Relaxed surfaces of VMn4B3 (I4/mcm)

Miller indices refer to the conventional cell with roughly a = 5.5 Å, c = 10.1 Å. A slab's termination, or an adsorbate's site, needn't be the most stable one. Unless it was free, the lattice is the bulk crystal's, which may come from another functional.

A (001) slab (18 B, 24 Mn and 6 V atoms, net moment 47.7 μB), relaxed in r2SCAN with the first 16 atoms held:
48
Lattice="5.5183 0 0 0 5.5183 0 0 0 28.298" pbc="T T F"
B 0 0 12.213
B 2.759 2.759 12.213
Mn 1.791 0.968 13.273
Mn 4.55 1.791 13.273
Mn 0.968 3.728 13.273
Mn 3.728 4.55 13.273
V 0 0 14.679
B 3.382 0.623 14.679
B 0.623 2.136 14.679
V 2.759 2.759 14.679
B 4.896 3.382 14.679
B 2.136 4.896 14.679
Mn 1.791 0.968 16.085
Mn 4.55 1.791 16.085
Mn 0.968 3.728 16.085
Mn 3.728 4.55 16.085
B 0 0 7.577
B 2.759 2.759 7.577
Mn 3.776 1.017 8.23
Mn 1.017 1.742 8.23
Mn 4.501 3.776 8.23
Mn 1.742 4.501 8.23
B 2.147 0.613 9.723
B 4.906 2.147 9.723
B 0.613 3.372 9.723
B 3.372 4.906 9.723
V 0 0 9.834
V 2.759 2.759 9.834
Mn 3.729 0.97 11.135
Mn 0.97 1.789 11.135
Mn 4.548 3.729 11.135
Mn 1.789 4.548 11.135
B 0 0 17.134
B 2.759 2.759 17.134
Mn 3.731 0.972 18.213
Mn 0.972 1.788 18.213
Mn 4.547 3.731 18.213
Mn 1.788 4.547 18.213
V 0 0 19.581
B 2.141 0.618 19.6
B 4.9 2.141 19.6
V 2.759 2.759 19.581
B 0.618 3.377 19.6
B 3.377 4.9 19.6
Mn 3.742 0.983 21.082
Mn 0.983 1.776 21.082
Mn 4.535 3.742 21.082
Mn 1.776 4.535 21.082

A (001) slab (18 B, 24 Mn and 6 V atoms, net moment 47.4 μB), relaxed in r2SCAN:
48
Lattice="5.5183 0 0 0 5.5183 0 0 0 29.3579" pbc="T T F"
B 0 0 7.542
Mn 1.726 0.955 8.271
Mn 4.563 1.726 8.271
Mn 0.955 3.792 8.271
Mn 3.792 4.563 8.271
B 3.37 0.622 9.742
B 0.622 2.148 9.742
B 4.896 3.37 9.742
B 2.148 4.896 9.742
V 0 0 9.844
V 2.759 2.759 9.752
Mn 1.795 0.978 11.143
Mn 4.541 1.795 11.143
Mn 0.978 3.723 11.143
Mn 3.723 4.541 11.143
B 0 0 12.232
B 2.759 2.759 12.218
Mn 3.725 0.971 13.27
Mn 0.971 1.793 13.27
Mn 4.547 3.725 13.27
Mn 1.793 4.547 13.27
V 0 0 14.679
B 2.137 0.622 14.679
B 4.896 2.137 14.679
V 2.759 2.759 14.679
B 0.622 3.382 14.679
B 3.382 4.896 14.679
Mn 3.725 0.971 16.087
Mn 0.971 1.793 16.087
Mn 4.547 3.725 16.087
Mn 1.793 4.547 16.087
B 0 0 17.126
B 2.759 2.759 17.14
Mn 1.795 0.978 18.215
Mn 4.541 1.795 18.215
Mn 0.978 3.723 18.215
Mn 3.723 4.541 18.215
V 0 0 19.513
B 3.37 0.622 19.616
B 0.622 2.148 19.616
V 2.759 2.759 19.606
B 4.896 3.37 19.616
B 2.148 4.896 19.616
Mn 1.726 0.955 21.087
Mn 4.563 1.726 21.087
Mn 0.955 3.792 21.087
Mn 3.792 4.563 21.087
B 0 0 21.816

A (213) slab (36 B, 48 Mn and 12 V atoms, net moment 94 μB), relaxed in r2SCAN with the first 35 atoms held:
96
Lattice="6.2894 0 0 2.4209 12.0995 0 0 0 25.9096" pbc="T T F"
B 1.934 7.163 10.734
Mn 3.976 10.597 10.73
V 3.869 3.001 11.228
Mn 6.182 7.505 11.725
B 8.224 10.938 11.721
B 4.533 8.876 11.896
Mn 4.611 0.778 12.02
Mn 1.555 3.397 12.011
B 5.079 11.974 11.992
Mn 5.332 4.783 12.124
V 3.869 6.776 12.215
Mn 2.405 8.769 12.305
Mn 0.705 0.676 12.41
B 2.658 1.579 12.437
Mn 6.182 10.155 12.418
B 3.204 4.676 12.533
B 5.803 2.614 12.708
Mn 1.555 6.047 12.704
V 3.869 10.551 13.202
Mn 3.761 2.956 13.699
B 5.803 6.389 13.695
B 2.112 4.327 13.87
B 2.658 7.425 13.966
Mn 4.611 8.328 13.993
Mn 7.845 10.948 13.985
Mn 2.911 0.234 14.098
V 1.448 2.227 14.188
Mn 6.273 4.22 14.279
Mn 3.761 5.606 14.392
Mn 6.995 8.226 14.383
B 2.658 9.129 14.411
B 0.784 0.127 14.507
Mn 5.424 1.498 14.678
B 5.803 10.164 14.682
V 1.448 6.002 15.175
V 2.566 12.087 7.214
Mn 2.265 4.585 7.813
B 6.937 5.906 7.91
Mn 3.835 0.386 8.022
B 7.519 8.998 8.038
V 6.18 3.817 8.051
B 4.268 8.048 8.052
Mn 1.398 1.822 8.221
Mn 3.126 9.827 8.192
Mn 4.722 5.885 8.288
B 7.454 10.657 8.342
Mn 2.237 7.212 8.448
B 5.561 1.675 8.479
Mn 5.544 9.753 8.539
Mn 3.956 3.035 8.848
B 4.32 11.648 8.837
V 6.252 7.574 9.114
Mn 8.586 12.05 9.676
B 1.934 3.416 9.772
B 4.545 1.314 9.903
B 5.077 4.441 9.962
Mn 7.011 5.321 10.041
Mn 3.929 7.945 10.105
Mn 7.726 9.341 10.179
V 6.298 11.315 10.233
Mn 2.393 1.214 10.344
Mn 6.183 2.616 10.387
Mn 3.125 5.238 10.419
B 5.088 6.147 10.445
B 5.63 9.198 10.571
B 3.408 1.842 15.676
Mn 3.776 10.504 15.66
B 8.399 11.91 15.828
B 6.523 2.855 15.961
Mn 2.2 3.771 15.987
Mn 5.422 6.384 16.016
Mn 2.925 7.791 16.067
V 7.725 9.793 16.159
Mn 6.301 11.779 16.216
Mn 1.398 1.058 16.296
Mn 4.601 3.687 16.37
B 6.531 4.562 16.439
B 7.051 7.7 16.486
B 3.394 5.609 16.648
Mn 5.453 9.086 16.821
V 5.356 1.432 17.291
B 3.377 9.458 17.52
Mn 1.364 5.978 17.553
B 6.05 7.34 17.877
Mn 8.478 11.347 17.858
Mn 3.082 1.78 17.971
B 6.557 10.448 17.998
Mn 6.896 3.116 18.123
B 1.052 0.947 18.343
Mn 3.959 7.272 18.275
Mn 4.608 11.22 18.281
V 5.459 5.19 18.356
Mn 7.74 8.643 18.365
B 6.521 12.088 18.354
B 4.67 3.1 18.494
Mn 3.068 4.426 18.606

A (112) slab (24 B, 32 Mn and 8 V atoms, net moment 62.6 μB), relaxed in r2SCAN with the first 25 atoms held:
64
Lattice="6.2894 0 0 0 7.8041 0 0 0 26.3845" pbc="T T F"
Mn 5.424 0.581 10.998
Mn 5.424 3.321 10.998
B 0.784 1.951 11.18
Mn 2.19 5.853 11.669
B 3.382 0 11.87
B 3.382 3.902 11.87
B 0.237 4.972 11.87
B 0.237 6.734 11.87
Mn 4.574 5.853 12.072
B 5.98 1.951 12.561
Mn 1.34 0.581 12.743
Mn 1.34 3.321 12.743
Mn 3.852 1.951 12.984
V 5.316 0 13.401
V 5.316 3.902 13.401
Mn 0.491 5.853 13.817
Mn 3.003 4.483 14.058
Mn 3.003 7.223 14.058
B 4.652 5.853 14.24
Mn 6.058 1.951 14.729
B 0.961 0 14.931
B 4.106 1.07 14.931
B 4.106 2.832 14.931
B 0.961 3.902 14.931
Mn 2.153 1.951 15.132
V 4.065 0.16 7.225
V 4.065 3.742 7.225
Mn 5.265 5.853 7.761
Mn 1.455 4.456 7.892
Mn 1.455 7.25 7.892
B 3.162 5.853 7.951
B 2.631 1.094 8.714
Mn 4.59 1.951 8.735
B 2.631 2.808 8.714
B 5.778 0.041 8.911
B 5.778 3.861 8.911
Mn 0.708 1.951 9.059
B 2.136 5.853 9.455
Mn 3.748 4.475 9.625
Mn 3.748 7.231 9.625
Mn 6.287 5.853 9.933
V 1.458 0.002 10.329
V 1.458 3.9 10.329
Mn 2.899 1.951 10.752
B 3.551 5.853 15.596
Mn 5.218 4.488 15.792
Mn 5.218 7.218 15.792
Mn 1.441 5.853 16.04
V 2.874 3.911 16.454
V 2.874 7.795 16.454
Mn 4.377 1.951 16.893
Mn 0.599 0.508 17.27
B 2.192 1.951 17.27
Mn 0.599 3.394 17.27
Mn 3.603 5.853 17.707
B 4.8 3.974 17.858
B 4.8 7.732 17.858
B 1.693 5.005 18.074
B 1.693 6.701 18.074
Mn 6.01 5.853 18.16
B 1.25 1.951 18.713
Mn 2.867 0.552 18.871
Mn 2.867 3.35 18.871
Mn 5.478 1.951 19.163

A (102) slab (36 B, 48 Mn and 12 V atoms, net moment 97.4 μB), relaxed in r2SCAN:
96
Lattice="5.5183 0 0 0 14.803 0 0 0 24.5839" pbc="T T F"
B 3.393 0.414 7.205
Mn 1.768 5.567 7.23
B 2.126 7.815 7.205
Mn 3.75 12.969 7.23
Mn 4.471 2.247 7.444
Mn 1.048 9.648 7.444
V 5.492 7.378 7.518
V 0.026 14.78 7.518
Mn 4.483 5.007 7.81
Mn 1.035 12.408 7.81
B 2.739 3.665 7.943
B 2.779 11.067 7.943
B 3.323 6.931 7.985
B 2.195 14.332 7.985
Mn 1.85 1.672 8.096
Mn 3.668 9.073 8.096
B 0.574 5.807 9.073
B 4.945 13.208 9.073
Mn 0.968 3.701 9.185
Mn 4.551 11.103 9.185
Mn 3.777 0.209 9.358
Mn 1.741 7.611 9.358
B 0.035 1.66 9.504
V 2.733 5.364 9.542
B 5.483 9.062 9.504
V 2.786 12.766 9.542
Mn 3.748 3.038 9.718
Mn 1.771 10.439 9.718
Mn 4.525 7.012 9.845
Mn 0.994 14.414 9.845
B 4.88 4.892 9.965
B 0.639 12.294 9.965
Mn 1.804 1.616 10.96
B 2.142 3.755 10.97
Mn 3.714 9.018 10.96
B 3.376 11.156 10.97
Mn 0.962 5.575 11.218
Mn 4.556 12.977 11.218
V 0.011 3.298 11.386
B 2.756 6.993 11.363
V 5.508 10.7 11.386
B 2.762 14.394 11.363
Mn 4.571 1.018 11.507
Mn 0.947 8.419 11.507
B 3.392 2.825 11.803
Mn 3.73 4.951 11.776
B 2.127 10.227 11.803
Mn 1.789 12.353 11.776
B 0.632 1.692 12.781
Mn 4.548 6.968 12.808
B 4.886 9.093 12.781
Mn 0.971 14.369 12.808
Mn 1.812 3.5 13.077
Mn 3.707 10.901 13.077
V 2.77 1.219 13.198
B 0.003 4.926 13.22
V 2.749 8.621 13.198
B 5.515 12.328 13.22
Mn 1.797 6.344 13.366
Mn 3.721 13.745 13.366
B 4.901 0.763 13.614
Mn 4.563 2.901 13.624
B 0.617 8.164 13.614
Mn 0.955 10.303 13.624
B 3.398 7.027 14.619
B 2.121 14.428 14.619
Mn 3.753 4.907 14.739
Mn 1.765 12.308 14.739
Mn 0.988 1.48 14.866
Mn 4.53 8.881 14.866
V 0.027 6.555 15.042
V 5.492 13.956 15.042
B 2.794 2.857 15.08
B 2.724 10.259 15.08
Mn 1.018 4.308 15.226
Mn 4.5 11.71 15.226
Mn 3.727 0.816 15.399
Mn 1.791 8.218 15.399
B 2.186 6.112 15.511
B 3.333 13.514 15.511
Mn 4.609 2.846 16.487
Mn 0.909 10.247 16.487
B 5.498 0.852 16.641
B 4.954 4.988 16.599
B 0.02 8.254 16.641
B 0.564 12.39 16.599
Mn 3.795 6.912 16.774
Mn 1.724 14.314 16.774
Mn 1.712 2.271 17.14
V 2.785 4.541 17.066
Mn 3.807 9.672 17.14
V 2.733 11.942 17.066
B 0.634 4.104 17.378
Mn 0.991 6.352 17.354
B 4.885 11.505 17.378
Mn 4.527 13.753 17.354

A (101) slab (36 B, 48 Mn and 12 V atoms, net moment 90.4 μB), relaxed in r2SCAN:
96
Lattice="5.5183 0 0 0 11.3038 0 0 0 29.0082" pbc="T T F"
Mn 3.908 0.671 7.616
Mn 0.975 6.313 7.584
B 0.119 1.956 7.727
B 2.149 4.53 7.905
B 4.978 10.196 7.903
V 2.796 9.782 8.245
V 5.493 4.185 8.268
Mn 0.988 0.28 8.382
Mn 3.645 5.997 8.356
Mn 1.752 2.608 8.732
Mn 4.629 8.257 8.716
B 3.357 3.953 8.948
B 0.659 9.584 8.941
Mn 4.499 2.198 9.427
Mn 1.786 7.804 9.439
B 2.751 0.815 9.653
B 5.503 6.426 9.698
Mn 1.742 5.042 10
Mn 4.531 10.685 9.988
B 0.58 3.285 10.328
B 3.366 8.92 10.319
Mn 4.516 4.659 10.679
Mn 1.801 10.307 10.67
V 2.74 2.972 10.894
V 0.003 8.625 10.902
Mn 0.959 1.256 11.048
Mn 3.735 6.912 11.053
B 4.883 2.669 11.445
B 2.142 8.321 11.449
Mn 3.712 0.852 11.762
Mn 0.961 6.51 11.772
B 2.755 5.114 12.09
B 0.005 10.768 12.093
Mn 0.953 3.717 12.413
Mn 3.729 9.371 12.411
B 2.125 1.922 12.756
B 4.889 7.574 12.761
Mn 3.715 3.313 13.139
Mn 0.966 8.966 13.144
V 5.508 1.612 13.302
V 2.754 7.265 13.303
Mn 4.542 5.565 13.459
Mn 1.782 11.219 13.457
B 3.371 1.309 13.841
B 0.615 6.962 13.846
Mn 1.784 5.161 14.17
Mn 4.54 10.814 14.172
B 5.511 3.76 14.502
B 2.752 9.419 14.506
Mn 1.781 2.364 14.836
Mn 4.543 8.018 14.838
B 0.612 0.566 15.167
B 3.374 6.217 15.162
Mn 1.783 7.614 15.55
Mn 4.541 1.959 15.551
V 2.749 0.263 15.706
V 5.513 5.913 15.706
Mn 3.725 4.213 15.864
Mn 0.956 9.866 15.869
B 2.13 5.605 16.247
B 4.884 11.257 16.252
Mn 0.969 3.808 16.597
Mn 3.712 9.462 16.595
B 2.765 2.41 16.915
B 5.514 8.064 16.918
Mn 0.952 1.023 17.246
Mn 3.72 6.669 17.236
B 4.902 4.857 17.559
B 2.124 10.509 17.563
Mn 3.718 0.619 17.96
Mn 0.976 6.267 17.955
V 2.762 4.554 18.106
V 5.499 10.207 18.114
Mn 4.56 2.871 18.339
Mn 1.757 8.52 18.329
B 0.607 4.259 18.689
B 3.339 9.894 18.68
Mn 1.772 2.494 19.02
Mn 4.501 8.137 19.009
B 2.744 6.753 19.31
B 5.51 1.06 19.355
Mn 4.545 5.374 19.569
Mn 1.739 10.98 19.582
B 3.419 3.595 20.067
B 0.597 9.225 20.06
Mn 1.87 4.922 20.292
Mn 4.512 10.571 20.276
Mn 3.747 1.595 20.626
Mn 0.886 7.182 20.652
V 2.734 8.994 20.741
V 0.037 3.397 20.763
B 2.219 2.983 21.105
B 4.909 8.648 21.104
B 2.878 11.223 21.281
Mn 1.149 1.203 21.392
Mn 3.734 6.865 21.424

A (110) slab (18 B, 24 Mn and 6 V atoms, net moment 46.1 μB), relaxed in r2SCAN with the first 16 atoms held:
48
Lattice="6.2894 0 0 -1.4477 6.1205 0 0 0 25.7771" pbc="T T F"
Mn 2.313 0.658 11.182
Mn 0.107 2.403 11.182
V 0 0 11.763
B 4.355 1.53 11.763
V 2.421 3.06 11.763
B 0.487 4.59 11.763
Mn 4.734 3.718 12.345
Mn 2.528 5.463 12.345
B 1.21 1.53 12.834
Mn 5.547 1.329 13.715
Mn 3.163 1.732 13.715
Mn 0.957 3.477 13.715
B 3.085 3.9 13.715
B 4.178 5.281 13.715
Mn 0.016 5.704 13.715
B 1.21 1.53 14.595
Mn 4.736 3.716 7.282
Mn 2.526 5.464 7.282
V 0.091 0.116 7.703
V 2.329 2.945 7.703
B 4.355 1.53 7.99
B 0.487 4.59 7.99
Mn 2.364 0.618 8.565
Mn 0.057 2.442 8.565
B 3.631 4.59 8.871
Mn 4.844 0.407 9.793
B 0.66 0.834 9.804
B 1.761 2.226 9.804
Mn 3.866 2.654 9.793
Mn 1.693 4.373 9.793
Mn -0.719 4.808 9.793
B 3.631 4.59 10.667
Mn 4.746 3.708 15.066
Mn 2.516 5.473 15.066
V 0.013 0.017 15.659
B 4.355 1.53 15.679
V 2.408 3.043 15.659
B 0.487 4.59 15.679
Mn 2.303 0.666 16.298
Mn 0.118 2.394 16.298
B 3.631 4.59 16.644
Mn 4.91 0.367 17.605
Mn 3.8 2.693 17.605
Mn 1.746 4.318 17.605
Mn -0.773 4.863 17.605
B 0.69 0.872 17.706
B 1.731 2.188 17.706
B 3.631 4.59 18.389

A (103) slab (24 B, 32 Mn and 8 V atoms, net moment 65 μB), relaxed in r2SCAN with the first 23 atoms held:
64
Lattice="5.5183 0 0 -2.7592 9.6357 0 0 0 25.8719" pbc="T T F"
B 2.136 4.515 11.136
Mn -0.968 7.308 11.109
Mn 4.55 1.128 11.517
Mn 1.791 6.602 11.53
B 2.759 8.683 11.524
Mn 1.791 0.422 11.938
B -0.623 3.215 11.911
V 2.759 2.68 12.23
B 0.623 2.145 12.548
Mn 3.728 4.938 12.521
Mn 0.968 4.232 12.942
B 0 6.313 12.936
Mn 0.968 8.394 12.93
B 3.382 0.845 13.323
Mn -1.791 7.687 13.351
V 0 0.31 13.642
Mn 4.55 2.568 13.934
B -0.623 9.411 13.961
B 2.759 3.942 14.348
Mn 1.791 6.023 14.342
Mn 1.791 1.862 14.355
B 2.136 8.11 14.736
Mn -0.968 5.317 14.763
Mn -1.775 8.244 7.22
B 0.598 0.742 7.643
Mn 0.982 7.524 7.611
V 2.761 0.227 7.868
Mn 1.689 2.442 8.231
B 2.163 9.328 8.215
Mn -0.964 5.738 8.633
Mn 4.584 1.755 8.732
B -0.014 3.741 8.952
Mn 1.735 5.085 9.072
B -0.603 7.965 9.054
V 2.761 7.441 9.371
Mn 1.008 0.051 9.681
B 0.619 6.893 9.707
B 2.782 1.448 10.101
Mn 0.988 8.996 10.056
Mn 3.735 3.516 10.168
B 3.362 5.589 10.487
Mn 0.992 2.776 10.562
V -0.01 5.069 10.86
V -0.009 7.555 15.018
Mn 3.748 0.227 15.332
B 3.364 7.039 15.37
Mn -1.783 9.113 15.712
B 0.03 1.545 15.787
Mn 0.981 3.622 15.825
Mn 3.775 2.934 16.203
B 0.607 5.737 16.16
V 2.761 5.154 16.409
B -0.598 4.669 16.832
Mn 1.757 7.501 16.828
B -0.01 8.864 16.928
Mn 1.845 1.242 17.168
Mn -1.035 6.887 17.259
Mn 4.464 0.535 17.718
B 2.169 3.319 17.664
V 0.006 2.798 18.038
Mn 1.033 5.157 18.226
B 3.375 2.302 18.259
B 2.737 6.383 18.33
Mn 3.691 4.504 18.633

A (114) slab (30 B, 40 Mn and 10 V atoms, net moment 79.8 μB), relaxed in r2SCAN with the first 26 atoms held:
80
Lattice="7.8041 0 0 3.902 9.2322 0 0 0 24.8197" pbc="T T F"
Mn 3.321 2.401 10.554
Mn 8.386 2.401 10.554
Mn 5.853 5.674 10.992
B 9.755 8.327 10.979
Mn 5.853 1.243 11.285
B 4.972 7.583 11.45
B 6.734 7.583 11.45
Mn 9.755 4.691 11.614
Mn 1.951 0.26 11.907
B 9.755 6.839 11.92
Mn 4.483 3.533 12.346
Mn 7.223 3.533 12.346
B 3.902 1.318 12.492
B 7.804 1.318 12.492
V 3.902 5.934 12.492
V 7.804 5.934 12.492
Mn 8.386 8.334 12.638
Mn 11.125 8.334 12.638
Mn 1.951 2.376 13.077
B 5.853 5.029 13.064
Mn 5.853 7.177 13.37
B 2.832 4.285 13.534
B 8.874 4.285 13.534
Mn 5.853 1.392 13.699
B 5.853 3.54 14.005
Mn 9.755 6.194 13.991
Mn 5.853 2.035 7.346
B 2.777 5.161 7.449
B 8.929 5.161 7.449
B 5.853 4.256 7.72
Mn 9.755 6.981 7.763
Mn 0.529 0.76 8.152
Mn 3.373 0.76 8.152
V 3.872 3.329 8.166
V 7.834 3.329 8.166
Mn 4.476 5.699 8.393
Mn 7.23 5.699 8.393
B 3.806 7.91 8.549
B 7.9 7.91 8.549
B 1.951 2.352 8.877
Mn 9.755 9.008 9.033
Mn 1.951 4.447 9.223
B 4.965 1.684 9.34
B 6.741 1.684 9.34
Mn 5.853 7.937 9.428
B 1.951 0.894 9.819
Mn 5.853 3.554 9.803
Mn 3.316 6.8 10.288
Mn 8.39 6.8 10.288
B 3.91 4.611 10.405
B 7.796 4.611 10.405
V 3.904 0.026 10.454
V 7.802 0.026 10.454
Mn 0.579 0.227 14.5
Mn 3.323 0.227 14.5
V 3.906 2.618 14.555
V 7.8 2.618 14.555
B 3.891 7.251 14.552
B 7.815 7.251 14.552
Mn 4.495 5.078 14.678
Mn 7.211 5.078 14.678
B 1.951 1.744 15.2
Mn 9.755 8.305 15.207
Mn 1.951 3.923 15.548
B 4.973 0.959 15.682
B 6.733 0.959 15.682
Mn 5.853 7.39 15.706
Mn 5.853 2.892 16.011
B 1.951 0.292 16.181
B 4.006 4.006 16.439
B 7.7 4.006 16.439
Mn 3.243 6.169 16.481
Mn 8.463 6.169 16.481
V 3.974 8.462 16.828
V 7.732 8.462 16.828
Mn 3.384 1.892 16.865
Mn 8.322 1.892 16.865
Mn 5.853 5.204 17.099
B 9.755 7.597 17.318
Mn 5.853 0.528 17.644

A (111) slab (36 B, 48 Mn and 12 V atoms, net moment 92.2 μB), relaxed in r2SCAN with the first 37 atoms held:
96
Lattice="7.8041 0 0 -3.902 10.6089 0 0 0 25.5081" pbc="T T F"
B 5.853 4.981 10.732
B 0 2.293 10.82
B 3.902 2.293 10.82
B 1.951 10.215 10.909
Mn 1.951 1.094 10.971
Mn 0.581 8.584 11.21
Mn 3.321 8.584 11.21
V 0 4.587 11.727
V 3.902 4.587 11.727
Mn 1.951 6.109 11.704
B -2.832 9.891 11.727
B -1.07 9.891 11.727
Mn 5.853 3.065 11.751
Mn 4.483 0.59 12.245
Mn 7.223 0.59 12.245
Mn -1.951 8.08 12.484
B 1.951 9.567 12.546
B 0 6.88 12.634
B 3.902 6.88 12.634
B 1.951 4.193 12.723
Mn -1.951 5.681 12.785
Mn 0.581 2.561 13.024
Mn 3.321 2.561 13.024
Mn 1.951 0.086 13.518
B -1.07 3.869 13.542
B 4.972 3.869 13.542
V 0 9.174 13.542
V 3.902 9.174 13.542
Mn 1.951 7.652 13.565
Mn 0.581 5.177 14.059
Mn 3.321 5.177 14.059
Mn 5.853 2.058 14.298
B 0 0.858 14.449
B 3.902 0.858 14.449
B 1.951 3.545 14.36
B -1.951 8.78 14.537
Mn 1.951 10.268 14.6
B 1.951 1.037 7.372
Mn -3.356 10.02 7.579
Mn -0.546 10.02 7.579
B 5.015 0.742 8.041
B 6.691 0.742 8.041
V 0.117 6.081 7.965
V 3.785 6.081 7.965
Mn 1.951 4.181 8.098
Mn -1.951 7.518 8.131
Mn 0.551 1.903 8.595
Mn 3.351 1.903 8.595
Mn 1.951 9.547 8.902
B 1.951 0.353 8.971
B -1.951 5.571 8.978
B 0.038 8.344 9.088
B 3.864 8.344 9.088
Mn 1.951 7.128 9.232
Mn -0.541 4.028 9.43
Mn 4.443 4.028 9.43
Mn 5.853 1.531 9.832
V 3.919 0.002 9.923
V 7.787 0.002 9.923
B 1.079 5.304 9.869
B 2.823 5.304 9.869
Mn -1.951 9.088 9.958
Mn -0.581 6.607 10.383
Mn 4.483 6.607 10.383
Mn 1.951 3.494 10.657
Mn -0.561 7.16 14.875
Mn 4.463 7.16 14.875
Mn 5.853 4.666 15.318
Mn 1.951 1.657 15.371
V 0.017 3.154 15.366
V 3.885 3.154 15.366
B 1.078 8.479 15.412
B 2.824 8.479 15.412
Mn -3.327 9.762 15.824
Mn -0.575 9.762 15.824
Mn 1.951 6.626 16.02
B 0.035 5.435 16.19
B 3.867 5.435 16.19
B -1.951 8.121 16.199
B 5.853 2.752 16.304
Mn 1.951 4.218 16.359
Mn 4.393 1.217 16.825
Mn 7.313 1.217 16.825
Mn -1.951 6.233 17.156
Mn 1.951 9.61 17.217
B 1.099 2.495 17.26
B 2.803 2.495 17.26
V 0.129 7.69 17.329
V 3.773 7.69 17.329
Mn -0.577 3.784 17.694
Mn 4.479 3.784 17.694
Mn 1.951 0.638 17.819
B -0.161 10.03 17.834
B 4.063 10.03 17.834
B 5.853 2.158 17.929
Mn -1.951 8.845 18.177

A (310) slab (36 B, 48 Mn and 12 V atoms, net moment 91.8 μB), relaxed in r2SCAN:
96
Lattice="9.8653 0 0 -4.9326 8.7252 0 0 0 24.2426" pbc="T T F"
B 0 1.62 7.304
Mn 3.279 5.075 7.438
Mn 6.586 5.075 7.438
Mn 3.571 1.99 7.496
Mn 6.295 1.99 7.496
V 0 6.911 7.58
V 4.933 7.035 7.607
B 4.933 0.413 7.742
B 0 4.698 7.896
Mn -1.321 3.073 8.041
Mn 1.321 3.073 8.041
B -2.48 7.071 8.004
B 2.48 7.071 8.004
B 4.933 3.618 8.064
Mn 1.386 0.264 8.163
Mn 8.479 0.264 8.163
B 4.933 5.153 8.919
Mn -1.378 8.456 9.128
Mn 1.378 8.456 9.128
Mn -1.372 5.616 9.235
Mn 1.372 5.616 9.235
V 0 1.731 9.545
B 2.471 1.727 9.51
B 7.395 1.727 9.51
V 4.933 1.76 9.5
B 0 3.966 9.462
B 4.933 8.215 9.59
Mn 3.532 3.753 9.812
Mn 6.334 3.753 9.812
Mn -3.548 6.607 9.78
Mn 3.548 6.607 9.78
B 0 7.073 9.939
B 0 8.636 10.77
Mn -1.414 3.228 10.908
Mn 1.414 3.228 10.908
Mn 1.407 0.346 10.998
Mn 8.459 0.346 10.998
B -2.464 5.24 11.238
V 0 5.248 11.248
B 2.464 5.24 11.238
V 4.933 5.226 11.222
B 4.933 7.455 11.177
B 4.933 3.014 11.329
Mn 3.535 1.389 11.504
Mn 6.33 1.389 11.504
Mn -1.404 7.242 11.59
Mn 1.404 7.242 11.59
B 0 1.825 11.742
B 0 3.41 12.501
Mn 3.535 3.846 12.739
Mn 6.33 3.846 12.739
Mn -3.529 6.719 12.653
Mn 3.529 6.719 12.653
B 4.933 2.221 12.913
V 4.933 0.009 13.02
B -2.469 8.721 13.005
B 2.469 8.721 13.005
V 4.933 8.712 12.995
B 0 6.506 13.066
Mn -1.407 4.889 13.245
Mn 1.407 4.889 13.245
Mn 1.414 2.007 13.335
Mn 8.451 2.007 13.335
B 4.933 5.324 13.473
B 4.933 6.887 14.304
Mn 3.532 1.482 14.43
Mn 6.334 1.482 14.43
Mn -1.384 7.353 14.463
Mn 1.384 7.353 14.463
V 0 3.504 14.697
B 2.471 3.508 14.733
V 4.933 3.475 14.743
B 7.395 3.508 14.733
B 0 5.745 14.652
B 0 1.269 14.781
Mn -3.56 8.344 15.007
Mn 3.56 8.344 15.007
Mn 3.554 5.504 15.114
Mn 6.311 5.504 15.114
B 4.933 0.082 15.323
Mn -1.386 4.972 16.08
Mn 1.386 4.972 16.08
B 4.933 1.617 16.179
Mn 1.321 2.162 16.202
Mn 8.544 2.162 16.202
B -2.452 6.889 16.239
B 2.452 6.889 16.239
B 0 0.537 16.346
B 4.933 4.822 16.501
V 0 6.925 16.636
Mn 3.571 3.245 16.747
Mn 6.295 3.245 16.747
V 4.933 7.049 16.662
Mn 3.279 0.16 16.805
Mn 6.586 0.16 16.805
B 0 3.615 16.938

A (211) slab (30 B, 40 Mn and 10 V atoms, net moment 74.4 μB), relaxed in r2SCAN with the first 29 atoms held:
80
Lattice="6.2894 0 0 -0.9732 9.9756 0 0 0 26.2603" pbc="T T F"
Mn 3.761 6.781 11.006
B -0.487 5.751 11.2
Mn 1.464 1.146 11.362
B 0.237 8.986 11.411
B 5.625 1.536 11.528
V 1.448 7.159 11.798
B 4.533 2.807 12.068
Mn 2.405 3.196 12.234
B 2.658 5.332 12.185
B 3.382 8.567 12.397
Mn 5.424 7.537 12.59
Mn 3.976 0.833 12.717
Mn 4.611 4.802 12.916
V 0 0 12.995
Mn 0.705 5.173 13.074
Mn 1.34 9.143 13.273
Mn -0.107 2.439 13.4
B 1.934 1.408 13.594
B 2.658 4.643 13.806
Mn 2.911 6.779 13.757
B 0.784 7.169 13.922
V 3.869 2.816 14.192
B -0.309 8.44 14.462
B 5.079 0.99 14.579
Mn 3.852 8.829 14.628
B 5.803 4.225 14.791
Mn 1.555 3.194 14.984
Mn 5.424 6.466 15.111
Mn 0.742 0.46 15.31
B 0.709 1.513 7.316
Mn 4.881 1.862 7.429
B 5.138 3.985 7.475
Mn 1.305 6.125 7.769
B -0.506 7.424 7.862
Mn -0.797 9.55 7.943
V 1.513 8.726 8.036
Mn 0.677 3.387 8.153
Mn 3.172 3.909 8.275
Mn 3.811 7.844 8.543
Mn 2.302 1.157 8.613
B 4.39 0.109 8.86
Mn 5.243 5.525 8.855
B 3.177 5.889 9.041
B 5.085 3.334 9.08
V 0.01 1.506 9.437
B 2.104 7.146 9.606
B 0.288 9.666 9.781
Mn 0.021 7.543 9.875
B 1.927 2.936 10.013
Mn 3.975 1.909 10.202
Mn 1.559 5.171 10.295
Mn 2.205 9.127 10.495
V 3.865 4.365 10.6
Mn 4.594 9.511 10.696
Mn -0.106 3.512 10.906
V 1.451 5.624 15.386
Mn 3.122 0.85 15.502
Mn 3.761 4.801 15.684
Mn 1.347 8.073 15.797
B 3.392 7.039 15.993
Mn 5.317 2.428 16.124
B 5.038 0.316 16.221
B 3.229 2.822 16.362
V 5.317 8.471 16.57
B 2.149 4.092 16.912
B 0.224 6.63 16.951
Mn 0.021 4.481 17.051
B 0.942 9.873 17.133
Mn 1.543 2.124 17.416
Mn 3.032 8.826 17.405
Mn 2.15 6.062 17.656
Mn 4.605 6.585 17.935
Mn 6.148 0.45 18.048
V 3.806 1.281 17.994
B 5.861 2.6 18.144
Mn 3.961 3.857 18.22
B 0.255 5.991 18.573
Mn 0.475 8.127 18.564
B 4.644 8.508 18.701
V 1.298 3.985 19.021
